Relaxed structures from a DFT study of interstitial H in amorphous InGaZnO4 (cooled at 270 K/ps)

They can include metastable forms and reference structures, such as a clean host or a free molecule. Learned potentials proposed many of the starting structures, and made any amorphous part.

A periodic cell (24 Ga, 1 H, 24 In, 96 O and 24 Zn atoms, charge -1), relaxed in HSE06:
169
Lattice="12.9061 0 0 0 12.9061 0 0 0 12.9061" pbc="T T T"
Zn 2.797 3.071 0.169
Zn 5.55 3.06 0.224
O 2.529 7.238 0.208
Zn 6.444 7.34 0.382
O 4.231 1.606 0.566
Ga 10.637 10.376 0.722
O 6.262 12.092 0.67
O 10.039 4.208 0.789
O 11.32 12.048 0.847
O 7.341 2.74 1.012
O 12.114 6.102 1.05
Zn 10.409 2.29 1.209
In 1.238 5.966 1.167
O 11.617 9.017 1.432
O 8.915 10.419 1.352
In 7.981 4.676 1.455
O 1.572 10.075 1.648
Zn 0.802 2.218 1.685
O 5.027 7.366 1.701
In 3.268 8.531 1.665
O 1.801 4.047 1.804
O 9.501 0.814 2.127
O 3.992 12.223 2.184
O 11.983 1.737 2.283
Zn 10.978 5.218 2.329
O 8.214 7.469 2.305
Ga 4.173 1.259 2.421
Zn 7.691 1.321 2.356
In 1.914 12.044 2.473
Ga 11.162 0.012 2.557
Ga 8.237 9.266 2.573
Zn 5.936 11.823 2.616
O 2.198 1.246 2.687
O 1.535 7.475 2.82
O 6.547 9.989 2.948
In 0.137 9.058 2.953
O 4.279 3.04 3.083
O 6.565 5.149 3.147
O 12.704 11.778 3.084
O 5.935 0.831 3.195
O 9.165 4.934 3.242
Ga 5.131 6.375 3.215
Ga 2.817 4.13 3.408
O 3.782 8.864 3.742
O 12.146 4.839 3.825
Ga 7.877 6.504 3.844
O 3.549 5.779 3.898
O 11.684 7.708 3.917
O 7.732 2.477 4.04
Zn 5.926 3.446 3.967
O 9.394 9.747 3.999
Ga 5.551 9.093 4.212
O 6.21 7.381 4.394
O 1.72 3.397 4.633
Ga 9.036 3.626 4.625
O 2.04 12.232 4.581
O 10.586 12.45 4.566
O 7.54 12.177 4.732
Zn 1.981 1.476 4.76
Ga 12.371 6.299 4.87
In 2.477 7.69 4.902
Ga 10.283 8.388 4.869
In 12.531 3.157 4.984
O 0.862 9.287 5.028
Ga 9.155 11.327 4.981
O 9.083 7.045 5.103
In 12.787 12.231 5.096
Ga 6.825 1.109 5.17
O 10.511 2.721 5.15
O 0.148 1.261 5.635
O 5.474 10.08 5.742
O 5.782 2.739 5.79
O 1.085 6.36 5.768
Zn 10.068 1.031 5.915
In 3.529 12.172 5.933
O 5.432 12.895 5.968
O 8.405 4.598 6.059
Ga 6.691 11.388 6.34
O 11.334 6.215 6.396
O 11.07 9.18 6.361
O 2.793 1.218 6.626
O 8.139 1.209 6.554
Ga 12.902 9.668 6.611
O 8.473 10.629 6.587
Ga 9.526 5.928 6.688
O 0.244 3.685 6.973
Zn 6.649 4.059 6.955
O 3.287 7.94 6.981
O 12.795 11.458 6.99
Zn 4.622 1.833 7.055
O 5.827 5.772 7.114
Ga 1.275 5.175 7.183
O 2.955 10.872 7.305
O 10.199 12.82 7.529
O 2.97 4.864 7.72
O 8.878 7.359 7.683
In 4.6 9.592 7.663
Zn 7.064 6.933 7.903
Zn 11.97 7.202 7.942
In 9.601 9.384 7.901
H 6.041 1.191 7.961
In 1.268 1.865 7.975
O 5.958 11.144 8.084
Ga 8.658 0.653 8.248
O 0.403 8.829 8.225
In 4.272 6.448 8.263
O 10.061 4.91 8.435
Zn 11.84 3.92 8.514
O 0.165 5.738 8.641
O 12.207 1.857 8.671
O 5.648 8.113 8.692
Zn 2.235 8.49 8.665
In 11.909 12.613 8.66
O 4.086 2.332 8.881
O 7.067 3.698 8.854
Zn 2.455 11.464 9.072
O 9.472 2.023 9.198
Ga 8.858 3.712 9.152
O 10.896 8.094 9.23
O 1.288 0.009 9.336
Ga 3.318 3.879 9.291
O 10.962 10.778 9.327
O 7.534 0.075 9.583
O 1.623 3.263 9.604
O 8.437 9.567 9.622
O 3.325 9.838 9.615
In 5.882 1.66 9.701
Zn 9.581 6.724 9.754
O 2.727 6.98 9.825
Ga 6.196 11.713 9.801
O 7.61 6.491 9.901
O 4.576 5.045 10.06
In 12.346 9.425 10.21
Zn 11.002 1.955 10.43
In 0.886 6.285 10.473
In 6.892 8.369 10.512
Ga 9.644 10.455 10.635
O 4.933 12.821 10.694
O 11.676 3.812 10.826
In 6.67 4.838 10.786
O 11.772 0.172 10.862
O 8.788 4.07 11.01
O 6.066 10.329 10.987
Zn 4.265 9.273 11.194
Zn 0.621 3.412 11.272
O 0.777 10.727 11.255
In 0.844 0.141 11.441
O 6.399 2.736 11.359
O 0.082 7.875 11.409
O 10.303 6.381 11.571
O 5.161 7.578 11.595
O 8.931 11.692 11.716
In 3.719 6.096 11.816
Ga 10.347 4.597 11.879
O 10.743 9.582 11.893
O 1.502 5.043 11.959
Zn 8.169 2.375 12.057
O 9.963 1.821 12.236
Zn 10.34 12.867 12.299
O 1.143 2.039 12.544
O 7.616 8.641 12.484
Ga 1.842 10.48 12.711
In 7.402 10.668 12.736
O 4.161 4.346 12.826
O 6.929 5.486 12.822
In 11.399 7.631 12.751
In 4.387 12.477 12.761
O 3.61 9.983 12.865
O 2.185 12.332 12.881

A periodic cell (24 Ga, 1 H, 24 In, 96 O and 24 Zn atoms, charge -1), relaxed in r2SCAN:
169
Lattice="12.9061 0 0 0 12.9061 0 0 0 12.9061" pbc="T T T"
Zn 2.846 3.143 0.116
Zn 5.578 2.965 0.215
O 2.552 7.229 0.22
O 1.779 12.28 0.322
Zn 6.376 7.375 0.364
O 4.196 1.581 0.556
Ga 10.526 10.463 0.638
O 6.118 12.162 0.554
O 10.056 4.248 0.818
O 11.327 12.077 0.938
O 7.376 2.764 1.03
O 12.11 6.146 1.015
In 1.231 5.976 1.18
Zn 10.509 2.351 1.305
O 8.825 10.501 1.368
In 8.006 4.733 1.456
O 11.472 9.089 1.458
Zn 0.856 2.154 1.583
O 5.041 7.469 1.744
In 3.219 8.536 1.693
O 1.524 9.929 1.654
O 1.848 4.048 1.77
O 3.949 12.2 2.195
O 9.581 0.92 2.253
Zn 7.754 1.347 2.323
Zn 10.96 5.317 2.312
Ga 4.133 1.25 2.395
O 8.233 7.501 2.359
In 1.841 12.005 2.438
O 12.09 1.779 2.461
Zn 5.855 11.761 2.455
Ga 8.232 9.302 2.578
Ga 11.191 12.896 2.639
O 2.2 1.242 2.706
O 1.494 7.439 2.871
In 0.05 9.052 2.945
O 6.571 10.077 3.039
O 5.96 0.749 3.132
O 4.346 3.009 3.086
O 12.72 11.625 3.099
O 6.574 5.233 3.153
Ga 5.13 6.459 3.243
O 9.181 4.952 3.266
Ga 2.871 4.119 3.357
O 12.223 4.884 3.709
O 3.758 8.901 3.772
O 3.582 5.762 3.905
Ga 7.874 6.537 3.901
O 11.637 7.665 3.915
O 7.716 2.459 4.047
Zn 5.957 3.591 3.956
O 9.405 9.789 3.998
Ga 5.519 9.164 4.251
O 6.194 7.455 4.452
O 1.788 3.356 4.587
Ga 9.05 3.603 4.61
O 2.107 12.181 4.559
O 10.682 12.415 4.55
Zn 1.98 1.415 4.711
In 12.602 3.096 4.655
Ga 6.573 1.126 4.915
Ga 12.376 6.271 4.87
In 2.451 7.697 4.914
Ga 10.25 8.388 4.865
O 0.833 9.29 5.035
Ga 9.255 11.348 5.037
O 7.71 12.438 5.025
In 0.033 11.998 5.106
O 10.571 2.791 5.159
O 9.05 7.067 5.181
O 12.902 1.15 5.512
O 5.792 2.771 5.727
O 5.387 10.283 5.708
O 1.091 6.329 5.778
Zn 10.851 1.076 5.897
In 3.587 12.082 5.929
O 5.408 0.139 6.041
O 8.325 4.608 5.973
H 8.225 0.649 6.37
O 11.331 6.115 6.388
O 11.053 9.136 6.363
Ga 6.75 11.442 6.384
O 2.724 1.202 6.543
O 8.503 10.562 6.562
Ga 9.513 5.845 6.716
Ga 12.886 9.54 6.657
Zn 4.469 1.939 6.806
O 0.311 3.577 6.789
Zn 6.698 4.003 6.991
O 3.307 7.966 6.968
O 12.856 11.33 7.008
O 7.943 1.184 7.133
Ga 1.334 5.062 7.113
O 5.853 5.699 7.172
O 10.499 12.894 7.387
O 3.038 11.007 7.486
O 3.035 4.739 7.662
In 4.613 9.637 7.726
O 8.916 7.257 7.773
In 1.227 1.843 7.924
In 9.616 9.321 7.925
Zn 7.092 6.856 7.968
Zn 11.972 7.051 7.963
O 6.044 11.18 8.061
Zn 11.8 3.843 8.175
O 10.04 4.607 8.22
In 4.251 6.431 8.235
O 0.412 8.673 8.224
Ga 9.075 0.459 8.416
O 0.186 5.548 8.583
O 5.687 8.113 8.638
O 12.149 1.956 8.668
O 4.503 2.314 8.668
Zn 2.237 8.502 8.708
In 12.101 12.528 8.714
O 7.142 3.491 8.845
O 1.24 0.016 9.111
Ga 8.938 3.554 9.204
Ga 3.51 3.734 9.21
O 10.975 8.015 9.231
O 10.997 10.77 9.263
Zn 2.774 11.621 9.338
O 8.474 11.894 9.306
In 6.188 1.606 9.635
O 9.424 1.818 9.586
O 1.873 3.029 9.621
O 3.401 9.739 9.619
Ga 6.617 11.917 9.636
O 2.695 6.894 9.774
O 8.623 9.231 9.797
O 4.635 4.992 10.024
O 7.519 6.521 9.972
Zn 9.41 7.125 10.008
In 12.32 9.404 10.232
In 0.809 6.233 10.426
Zn 11.21 2.033 10.505
In 6.751 8.471 10.504
Ga 9.548 10.703 10.492
In 6.704 4.818 10.842
O 11.992 0.233 10.888
O 11.777 3.912 10.937
O 6.13 10.618 10.871
O 3.276 12.652 10.94
O 8.855 4.093 11.008
O 0.849 10.679 11.149
Zn 0.729 3.412 11.179
In 1.192 0.211 11.335
Zn 4.156 9.309 11.273
O 6.495 2.712 11.387
O 0.086 7.831 11.432
O 5.071 7.635 11.604
In 3.669 6.063 11.745
O 10.182 6.468 11.679
O 10.733 9.661 11.833
Ga 10.399 4.676 11.91
O 1.602 5.037 11.903
O 9.089 11.758 11.907
Zn 8.304 2.396 12.094
Zn 10.596 0.037 12.29
O 10.115 1.881 12.339
O 1.234 2.091 12.526
O 7.462 8.739 12.492
Ga 1.672 10.464 12.746
In 7.38 10.784 12.688
O 4.269 4.351 12.804
O 6.957 5.56 12.84
In 11.367 7.724 12.773
In 4.112 12.361 12.819
O 3.53 10.098 12.89

A periodic cell (24 Ga, 1 H, 24 In, 96 O and 24 Zn atoms, charge -1), relaxed in HSE06:
169
Lattice="12.9061 0 0 0 12.9061 0 0 0 12.9061" pbc="T T T"
Zn 2.857 3.088 0.145
Zn 5.587 2.922 0.181
O 2.561 7.204 0.227
O 1.76 12.27 0.348
Zn 6.383 7.367 0.365
O 4.208 1.544 0.559
Ga 10.517 10.42 0.623
O 6.085 12.108 0.557
O 10.057 4.231 0.803
O 11.316 12.026 0.926
O 7.384 2.751 1.009
O 12.135 6.124 1.017
In 1.245 5.964 1.197
Zn 10.493 2.313 1.271
O 8.819 10.465 1.346
In 8.006 4.708 1.441
O 11.502 9.071 1.442
Zn 0.843 2.133 1.581
O 5.029 7.461 1.736
In 3.21 8.518 1.703
O 1.534 9.925 1.685
O 1.845 4.04 1.773
O 9.559 0.876 2.222
O 3.928 12.183 2.197
Zn 7.748 1.343 2.319
Zn 10.975 5.275 2.306
O 8.214 7.506 2.346
Ga 4.129 1.227 2.393
O 12.062 1.71 2.354
Zn 5.832 11.738 2.457
In 1.832 12.005 2.46
Ga 8.212 9.301 2.575
Ga 11.184 12.88 2.599
O 2.199 1.233 2.704
O 1.497 7.434 2.869
In 0.06 9.05 2.948
O 5.956 0.733 3.125
O 4.328 2.976 3.104
O 6.573 5.219 3.132
O 6.562 10.066 3.061
O 12.718 11.614 3.106
O 9.169 4.935 3.238
Ga 5.13 6.444 3.227
Ga 2.867 4.104 3.356
O 12.209 4.902 3.748
O 3.769 8.865 3.778
Zn 5.947 3.578 3.936
O 3.589 5.741 3.882
Ga 7.876 6.527 3.875
O 11.645 7.698 3.921
O 7.708 2.45 4.04
O 9.382 9.788 3.995
Ga 5.525 9.133 4.269
O 6.2 7.425 4.436
O 10.662 12.406 4.532
O 1.774 3.37 4.589
Ga 9.034 3.607 4.598
O 2.082 12.201 4.581
Zn 1.932 1.433 4.703
In 12.604 3.186 4.797
Ga 6.551 1.12 4.904
Ga 12.383 6.313 4.876
In 2.452 7.706 4.923
Ga 10.24 8.397 4.858
O 0.837 9.26 5.04
Ga 9.242 11.343 5.031
O 10.562 2.809 5.135
O 9.072 7.047 5.139
In -0.001 12.036 5.093
O 7.696 12.441 5.053
O 12.874 1.182 5.452
O 5.799 2.774 5.72
O 5.43 10.218 5.74
Zn 10.825 1.077 5.84
O 1.104 6.33 5.778
O 5.362 0.136 6.002
O 8.338 4.616 5.966
In 3.517 12.151 5.988
H 8.167 0.609 6.374
O 11.344 6.149 6.392
O 11.04 9.156 6.35
Ga 6.747 11.415 6.376
O 2.696 1.241 6.561
Ga 12.87 9.554 6.642
O 8.513 10.563 6.563
Ga 9.527 5.854 6.704
Zn 4.465 1.956 6.792
O 0.339 3.6 6.85
Zn 6.699 4.033 6.974
O 3.321 7.98 6.965
O 12.857 11.345 6.977
O 7.957 1.19 7.121
Ga 1.347 5.099 7.144
O 5.854 5.72 7.216
O 10.544 0.041 7.387
O 3.058 11.016 7.511
O 3.044 4.784 7.693
O 8.911 7.269 7.731
In 4.629 9.663 7.736
In 9.612 9.305 7.915
In 1.26 1.857 7.998
Zn 7.097 6.887 8.001
Zn 11.967 7.061 7.987
O 6.04 11.225 8.052
O 10.066 4.618 8.206
O 0.393 8.695 8.213
Zn 11.837 3.867 8.271
In 4.261 6.464 8.259
Ga 9.104 0.489 8.391
O 0.213 5.587 8.616
Zn 2.231 8.524 8.639
O 12.196 1.972 8.709
O 4.53 2.343 8.651
O 5.681 8.145 8.655
In 12.116 12.534 8.713
O 7.165 3.525 8.831
O 1.242 0.009 9.125
Ga 8.956 3.58 9.187
Ga 3.544 3.756 9.211
O 10.957 8.035 9.233
O 11.016 10.782 9.265
O 8.513 11.926 9.282
Zn 2.776 11.608 9.38
In 6.224 1.645 9.599
O 9.439 1.849 9.556
O 1.918 3.047 9.637
O 3.386 9.73 9.618
Ga 6.665 11.957 9.611
O 2.732 6.952 9.776
O 8.614 9.245 9.777
O 7.518 6.574 9.997
O 4.648 4.999 10.053
Zn 9.398 7.191 10.072
In 12.302 9.411 10.243
In 0.882 6.278 10.434
Zn 11.202 2.018 10.521
In 6.711 8.531 10.511
Ga 9.546 10.711 10.461
In 6.734 4.849 10.833
O 6.213 10.673 10.843
O 12.002 0.222 10.889
O 11.783 3.9 10.939
O 8.87 4.113 10.992
O 3.248 12.642 10.979
Zn 0.745 3.424 11.189
O 0.827 10.665 11.181
Zn 3.958 9.116 11.281
In 1.179 0.193 11.36
O 6.505 2.745 11.354
O 0.089 7.837 11.418
O 5.061 7.588 11.6
O 10.202 6.47 11.702
In 3.699 6 11.797
O 10.724 9.625 11.825
Ga 10.41 4.678 11.905
O 1.628 5.046 11.883
O 9.097 11.735 11.892
Zn 8.306 2.409 12.066
Zn 10.601 0.009 12.287
O 10.098 1.851 12.312
O 1.239 2.081 12.514
O 7.418 8.754 12.479
In 7.387 10.793 12.668
O 4.269 4.311 12.845
O 6.966 5.55 12.838
In 11.406 7.704 12.779
Ga 1.643 10.465 12.779
In 4.098 12.318 12.828
O 3.486 10.053 12.876

A periodic cell (24 Ga, 24 In, 96 O and 24 Zn atoms), relaxed in r2SCAN:
168
Lattice="12.9061 0 0 0 12.9061 0 0 0 12.9061" pbc="T T T"
Zn 5.547 2.73 0.01
Zn 2.805 3.144 0.118
O 2.537 7.163 0.259
O 1.738 12.246 0.317
O 4.125 1.526 0.551
Zn 6.485 7.363 0.55
Ga 10.402 10.431 0.616
O 6.064 12.113 0.562
O 10.027 4.165 0.822
O 7.32 2.66 0.878
O 12.062 6.089 0.995
O 11.335 11.983 0.961
In 1.18 5.976 1.245
Zn 10.472 2.279 1.278
In 7.939 4.594 1.439
O 11.383 9.049 1.416
O 8.763 10.509 1.498
Zn 0.792 2.104 1.559
O 1.497 9.901 1.635
In 3.194 8.525 1.703
O 1.837 4.038 1.77
O 5.003 7.445 1.762
O 9.502 0.845 2.178
O 3.888 12.19 2.221
Zn 7.688 1.289 2.252
Zn 10.926 5.269 2.307
O 8.111 7.574 2.348
Ga 4.069 1.234 2.397
O 12.024 1.657 2.376
In 1.773 11.98 2.432
Zn 5.785 11.765 2.483
Ga 11.109 12.83 2.624
O 2.131 1.226 2.697
Ga 8.148 9.356 2.722
O 1.423 7.454 2.898
In 12.886 9.11 2.921
O 5.932 0.764 3.101
O 4.272 2.972 3.135
O 6.474 10.104 3.108
O 12.661 11.491 3.129
O 9.12 4.966 3.214
O 6.52 5.254 3.155
Ga 5.073 6.502 3.308
Ga 2.819 4.117 3.38
O 12.17 4.915 3.749
O 3.74 8.886 3.816
Zn 5.898 3.594 3.914
O 3.533 5.757 3.929
Ga 7.821 6.562 3.855
O 11.594 7.734 3.922
O 7.68 2.513 3.958
O 9.248 9.825 4.188
Ga 5.473 9.221 4.382
O 6.168 7.494 4.488
O 1.738 3.364 4.621
Ga 9.018 3.633 4.564
O 2.016 12.183 4.554
O 10.622 12.41 4.55
Zn 1.893 1.41 4.685
In 12.567 3.194 4.827
Ga 6.574 1.157 4.873
Ga 12.36 6.343 4.862
In 2.402 7.726 4.946
Ga 10.213 8.422 4.898
O 10.521 2.797 5.115
O 9.042 7.042 5.121
O 0.808 9.281 5.081
In 12.858 12.021 5.104
O 7.668 12.543 5.108
Ga 9.168 11.429 5.196
O 12.828 1.177 5.542
O 5.822 2.799 5.729
O 1.063 6.34 5.8
O 5.365 10.375 5.819
O 5.27 0.203 5.938
Zn 10.768 1.083 5.855
In 3.505 12.042 5.913
O 8.406 4.57 6.035
O 11.323 6.184 6.398
O 11.02 9.162 6.392
O 2.645 1.205 6.517
Ga 6.668 11.796 6.584
Zn 4.373 1.977 6.669
Ga 9.509 5.923 6.673
Ga 12.863 9.57 6.68
O 8.44 10.765 6.796
O 0.258 3.633 6.888
Zn 6.643 4.178 6.866
O 3.271 7.974 7.021
O 12.754 11.362 7.011
O 5.79 5.836 7.079
Ga 1.319 5.103 7.158
O 10.342 0.025 7.361
O 2.962 10.991 7.493
O 7.26 0.746 7.666
O 3.022 4.755 7.685
O 8.857 7.331 7.715
In 4.57 9.639 7.75
In 1.175 1.828 7.919
Zn 7.039 6.947 7.926
Zn 11.968 7.104 7.986
In 9.602 9.35 7.952
O 5.891 11.288 8.204
In 4.229 6.451 8.277
O 0.368 8.709 8.268
Ga 8.916 0.429 8.384
Zn 11.837 3.933 8.418
O 10.078 4.884 8.419
O 4.481 2.28 8.574
O 0.191 5.622 8.643
O 12.086 1.954 8.651
O 7.173 3.735 8.736
O 5.694 8.15 8.734
In 12.018 12.557 8.682
Zn 2.204 8.518 8.755
O 1.175 0.009 9.104
In 6.361 1.825 9.188
Ga 3.504 3.7 9.198
Ga 8.948 3.68 9.189
O 10.86 8.046 9.233
O 10.921 10.785 9.26
Zn 2.753 11.624 9.338
O 9.349 1.912 9.412
O 1.859 3.012 9.599
O 3.385 9.739 9.644
Ga 7.008 11.024 9.566
O 8.327 9.59 9.685
O 8.421 12.178 9.731
Zn 9.551 6.689 9.783
O 2.727 6.911 9.831
O 7.583 6.417 9.914
O 4.657 4.959 9.993
In 12.284 9.4 10.236
Zn 11.117 1.961 10.451
In 0.859 6.253 10.5
Ga 9.606 10.744 10.597
In 6.836 8.227 10.654
O 11.929 0.182 10.865
O 11.735 3.845 10.856
In 6.669 4.769 10.872
O 3.23 12.633 10.942
O 8.795 4.036 11.035
O 6.071 10.411 11.008
O 0.799 10.674 11.144
O 6.51 2.437 11.159
Zn 0.703 3.381 11.161
In 1.147 0.18 11.323
Zn 4.234 9.283 11.264
O 0.051 7.836 11.446
O 10.237 6.353 11.588
O 5.103 7.572 11.689
In 3.696 6.023 11.8
O 10.679 9.584 11.784
Ga 10.384 4.574 11.925
O 1.612 4.975 11.915
Zn 8.279 2.248 11.977
O 9.168 11.613 12.14
O 10.096 1.834 12.271
Zn 10.649 0.018 12.361
O 1.188 2.067 12.512
O 7.598 8.653 12.556
O 4.328 4.216 12.664
In 11.298 7.669 12.749
Ga 1.647 10.428 12.725
O 6.978 5.547 12.835
In 7.34 10.7 12.794
In 4.053 12.308 12.822
O 3.499 10.053 12.874
